Relaxed surfaces of NaInSnO4 (Pmc21)

Miller indices refer to the conventional cell with roughly a = 3.2 Å, b = 11.3 Å, c = 9.6 Å. A slab's termination, or an adsorbate's site, needn't be the most stable one. Unless it was free, the lattice is the bulk crystal's, which may come from another functional.

A (010) slab (4 In, 4 Na, 16 O and 4 Sn atoms), relaxed in r2SCAN:
28
Lattice="3.1752 0 0 0 9.5653 0 0 0 25.4256" pbc="T T F"
O 0 2.37 7.46
O 1.588 9.216 7.974
Na 0 4.675 8.419
Sn 1.588 1.679 8.484
In 0 8.137 8.768
O 1.588 6.569 9.044
O 1.588 3.457 9.664
O 0 1.098 9.888
O 0 7.915 10.901
In 0 3.033 11.052
Sn 1.588 6.53 11.159
Na 1.588 0.12 11.482
O 0 5.222 11.517
O 1.588 2.357 12.314
O 1.588 7.14 13.112
O 0 0.439 13.908
Na 1.588 4.902 13.943
Sn 1.588 1.747 14.266
In 0 7.815 14.374
O 0 3.132 14.525
O 0 5.881 15.538
O 1.588 8.24 15.761
O 1.588 1.786 16.381
In 0 3.354 16.658
Sn 1.588 6.462 16.942
Na 0 9.458 17.006
O 1.588 4.433 17.452
O 0 7.152 17.966

A (001) slab (8 In, 8 Na, 32 O and 8 Sn atoms), relaxed in r2SCAN with the first 32 atoms held:
56
Lattice="3.1752 0 0 0 11.3308 0 0 0 33.8088" pbc="T T F"
O 1.588 10.378 11.692
Na 0 1.181 12.051
Na 1.588 6.833 12.193
O 0 4.584 12.56
O 0 8.408 13.238
O 1.588 2.113 13.73
Sn 1.588 9.735 13.652
Sn 1.588 4.156 13.89
O 0 10.968 14.156
O 1.588 6.089 14.557
In 0 1.574 15.149
O 0 3.799 15.235
In 0 7.34 15.235
O 1.588 8.809 15.515
O 1.588 0.953 16.475
Na 0 10.15 16.833
Na 1.588 4.498 16.975
O 0 6.747 17.342
O 0 2.923 18.021
Sn 1.588 1.596 18.435
O 1.588 9.218 18.513
Sn 1.588 7.175 18.672
O 0 0.363 18.939
O 1.588 5.242 19.34
In 0 9.757 19.932
In 0 3.991 20.018
O 0 7.532 20.017
O 1.588 2.522 20.298
O 1.588 10.378 21.258
Na 0 1.181 21.616
Na 1.588 6.833 21.758
O 0 4.584 22.125
Na 1.588 4.689 7.481
O 0 6.519 7.854
O 0 2.748 8.154
Sn 1.588 1.587 8.922
Sn 1.588 7.132 9.049
O 1.588 9.164 9
O 0 0.368 9.304
O 1.588 5.136 9.766
In 0 9.663 10.335
In 0 4.054 10.511
O 0 7.429 10.464
O 1.588 2.533 10.689
O 0 8.41 22.785
Sn 1.588 9.769 23.213
O 1.588 2.074 23.276
Sn 1.588 4.097 23.502
O 0 10.91 23.718
O 1.588 6.108 24.085
In 0 7.322 24.637
In 0 1.598 24.808
O 0 3.8 24.785
O 1.588 8.716 25.163
O 1.588 0.776 25.911
Na 0 10.431 26.156
